Relaxed structures from a DFT study of the gas-phase ligand exchange GaF3 + Al(C2H5)3 → Ga(C2H5)F2 + Al(C2H5)2F

They can include metastable forms and fragments. Learned potentials proposed many of the starting structures.

A free molecule (2 C, 2 F, 1 Ga and 5 H atoms, singlet), relaxed in ωB97X-D3(BJ):
10
pbc="F F F"
Ga 0.358 1.425 -0.675
C 0.607 -0.304 0.173
H 1.258 -0.897 -0.491
H 1.193 -0.132 1.09
C -0.706 -1.034 0.473
H -0.517 -2.006 0.956
H -1.353 -0.448 1.145
H -1.285 -1.225 -0.444
F 1.65 2.48 -1.215
F -1.206 2.142 -1.014

The products' complex (1 Al, 6 C, 3 F, 1 Ga and 15 H atoms, singlet), relaxed in ωB97X-D3(BJ):
26
pbc="F F F"
Ga -1.671 -0.44 -1.314
F 0.245 -0.744 -1.386
F -1.976 0.614 -2.678
F -1.017 0.759 0.061
Al 0.785 0.436 -0.092
C 1.397 -0.537 1.482
H 2.336 -1.066 1.236
H 0.677 -1.331 1.75
C 1.628 0.391 2.689
H 1.998 -0.149 3.577
H 0.7 0.906 2.989
H 2.367 1.177 2.459
C -2.666 -1.95 -0.616
H -3.687 -1.603 -0.387
H -2.767 -2.689 -1.427
C -1.999 -2.566 0.619
H -2.578 -3.423 0.999
H -1.91 -1.837 1.439
H -0.983 -2.928 0.393
C 1.643 1.978 -0.906
H 2.685 1.712 -1.164
H 1.736 2.772 -0.142
C 0.915 2.524 -2.146
H 1.423 3.401 -2.582
H 0.838 1.763 -2.94
H -0.118 2.828 -1.91
